Relaxed structures from a DFT study of the reaction GeH4 → GeH3* + H* (dissociative adsorption) on bare Mo(110)

They can include metastable forms and reference structures, such as a clean host or a free molecule. Learned potentials proposed many of the starting structures, and made any amorphous part.

A slab (GeH4Mo64), relaxed in r2SCAN+rVV10 with the first 32 atoms held:
69
Lattice="10.8912 0 0 -3.6304 10.2683 0 0 0 25" pbc="T T F"
Mo 0.908 1.284 6
Mo 3.63 1.284 6
Mo 6.353 1.284 6
Mo 9.076 1.284 6
Mo 0 3.851 6
Mo 2.723 3.851 6
Mo 5.446 3.851 6
Mo 8.168 3.851 6
Mo -0.908 6.418 6
Mo 1.815 6.418 6
Mo 4.538 6.418 6
Mo 7.261 6.418 6
Mo -1.815 8.985 6
Mo 0.908 8.985 6
Mo 3.63 8.985 6
Mo 6.353 8.985 6
Mo 0 0 8.223
Mo 2.723 0 8.223
Mo 5.446 0 8.223
Mo 8.168 0 8.223
Mo -0.908 2.567 8.223
Mo 1.815 2.567 8.223
Mo 4.538 2.567 8.223
Mo 7.261 2.567 8.223
Mo -1.815 5.134 8.223
Mo 0.908 5.134 8.223
Mo 3.63 5.134 8.223
Mo 6.353 5.134 8.223
Mo -2.723 7.701 8.223
Mo 0 7.701 8.223
Mo 2.723 7.701 8.223
Mo 5.446 7.701 8.223
Mo 3.627 1.305 10.448
Mo 9.078 1.289 10.45
Mo 8.179 3.849 10.445
Mo 2.741 3.865 10.439
Mo 5.468 3.864 10.436
Mo -1.821 8.957 10.429
Mo 0.911 1.272 10.456
Mo 6.354 1.284 10.46
Mo 0.006 3.847 10.453
Mo -0.904 6.414 10.45
Mo 1.81 6.421 10.452
Mo 4.535 6.421 10.461
Mo 7.262 6.419 10.461
Mo 0.902 8.991 10.466
Mo 3.631 8.986 10.458
Mo 6.349 8.986 10.463
Mo 1.722 2.621 12.648
Mo 4.542 2.571 12.642
Mo 7.285 2.552 12.601
Mo 9.966 2.569 12.615
Mo 3.625 5.131 12.583
Mo 6.326 5.127 12.581
Mo 9.067 5.113 12.578
Mo 0.887 5.165 12.601
Mo 0.018 7.678 12.601
Mo 2.719 7.717 12.599
Mo 5.446 7.687 12.6
Mo 8.169 7.68 12.571
Mo -0.925 10.209 12.622
Mo 1.847 10.233 12.634
Mo 4.55 10.245 12.592
Mo 7.251 10.263 12.577
H 5.881 1.706 13.697
H 1.399 2.49 14.433
H -1.155 10.197 14.431
Ge 3.12 1.636 14.562
H 3.157 1.569 16.084

A slab (GeH4Mo64), relaxed in r2SCAN+rVV10 with the first 32 atoms held:
69
Lattice="10.8912 0 0 -3.6304 10.2683 0 0 0 25" pbc="T T F"
Mo 0.908 1.284 6
Mo 3.63 1.284 6
Mo 6.353 1.284 6
Mo 9.076 1.284 6
Mo 0 3.851 6
Mo 2.723 3.851 6
Mo 5.446 3.851 6
Mo 8.168 3.851 6
Mo -0.908 6.418 6
Mo 1.815 6.418 6
Mo 4.538 6.418 6
Mo 7.261 6.418 6
Mo -1.815 8.985 6
Mo 0.908 8.985 6
Mo 3.63 8.985 6
Mo 6.353 8.985 6
Mo 0 0 8.223
Mo 2.723 0 8.223
Mo 5.446 0 8.223
Mo 8.168 0 8.223
Mo -0.908 2.567 8.223
Mo 1.815 2.567 8.223
Mo 4.538 2.567 8.223
Mo 7.261 2.567 8.223
Mo -1.815 5.134 8.223
Mo 0.908 5.134 8.223
Mo 3.63 5.134 8.223
Mo 6.353 5.134 8.223
Mo -2.723 7.701 8.223
Mo 0 7.701 8.223
Mo 2.723 7.701 8.223
Mo 5.446 7.701 8.223
Mo 6.359 1.306 10.442
Mo 5.451 3.876 10.435
Mo 4.533 6.427 10.445
Mo -1.838 8.97 10.43
Mo 6.35 8.987 10.449
Mo 0.914 1.28 10.465
Mo 3.651 1.286 10.45
Mo 9.08 1.28 10.45
Mo 2.725 3.849 10.461
Mo 8.172 3.849 10.461
Mo 0.002 3.852 10.456
Mo -0.903 6.415 10.463
Mo 1.821 6.421 10.45
Mo 7.262 6.42 10.462
Mo 0.896 8.985 10.456
Mo 3.626 8.99 10.454
Mo 10.866 0.011 12.597
Mo -0.89 2.57 12.599
Mo 1.77 2.592 12.631
Mo 4.541 2.572 12.643
Mo 7.26 2.563 12.583
Mo 0.883 5.139 12.592
Mo 6.355 5.107 12.581
Mo 9.062 5.131 12.597
Mo 3.612 5.152 12.602
Mo -0.002 7.691 12.576
Mo 2.73 7.686 12.615
Mo 5.43 7.685 12.578
Mo 8.149 7.695 12.574
Mo -0.955 10.236 12.624
Mo 4.576 10.259 12.597
Mo 1.899 10.198 12.65
H 3.278 3.547 13.698
H 1.854 9.854 14.443
H -0.873 10.041 14.447
Ge 4.142 0.925 14.571
H 4.079 0.965 16.094

A slab (GeH4Mo64), relaxed in r2SCAN+rVV10 with the first 32 atoms held:
69
Lattice="10.8912 0 0 -3.6304 10.2683 0 0 0 25" pbc="T T F"
Mo 0.908 1.284 6
Mo 3.63 1.284 6
Mo 6.353 1.284 6
Mo 9.076 1.284 6
Mo 0 3.851 6
Mo 2.723 3.851 6
Mo 5.446 3.851 6
Mo 8.168 3.851 6
Mo -0.908 6.418 6
Mo 1.815 6.418 6
Mo 4.538 6.418 6
Mo 7.261 6.418 6
Mo -1.815 8.985 6
Mo 0.908 8.985 6
Mo 3.63 8.985 6
Mo 6.353 8.985 6
Mo 0 0 8.223
Mo 2.723 0 8.223
Mo 5.446 0 8.223
Mo 8.168 0 8.223
Mo -0.908 2.567 8.223
Mo 1.815 2.567 8.223
Mo 4.538 2.567 8.223
Mo 7.261 2.567 8.223
Mo -1.815 5.134 8.223
Mo 0.908 5.134 8.223
Mo 3.63 5.134 8.223
Mo 6.353 5.134 8.223
Mo -2.723 7.701 8.223
Mo 0 7.701 8.223
Mo 2.723 7.701 8.223
Mo 5.446 7.701 8.223
Mo 3.637 1.279 10.441
Mo 9.081 1.286 10.437
Mo 5.461 3.875 10.422
Mo 1.815 6.412 10.437
Mo 7.27 6.411 10.446
Mo -1.833 8.962 10.422
Mo 0.907 1.28 10.462
Mo 6.352 1.285 10.463
Mo 0.012 3.842 10.462
Mo 8.18 3.849 10.456
Mo 2.726 3.852 10.463
Mo -0.901 6.407 10.456
Mo 4.534 6.422 10.459
Mo 0.906 8.985 10.462
Mo 3.617 8.994 10.463
Mo 6.347 8.988 10.459
Mo 10.852 0.01 12.602
Mo -0.882 2.54 12.584
Mo 7.291 2.536 12.58
Mo 4.583 2.616 12.623
Mo -1.814 5.134 12.595
Mo 0.942 5.12 12.585
Mo 6.383 5.125 12.587
Mo 3.608 5.169 12.602
Mo -2.704 7.675 12.586
Mo 0.039 7.683 12.578
Mo 2.728 7.714 12.618
Mo 5.467 7.686 12.577
Mo -0.938 10.212 12.622
Mo 4.528 10.26 12.619
Mo 5.413 0.022 12.702
Mo 1.82 2.563 12.657
H 4.935 4.243 13.689
H -2.353 9.334 13.686
H 3.117 9.349 13.748
Ge 3.689 1.245 14.513
H 3.6 1.302 16.04
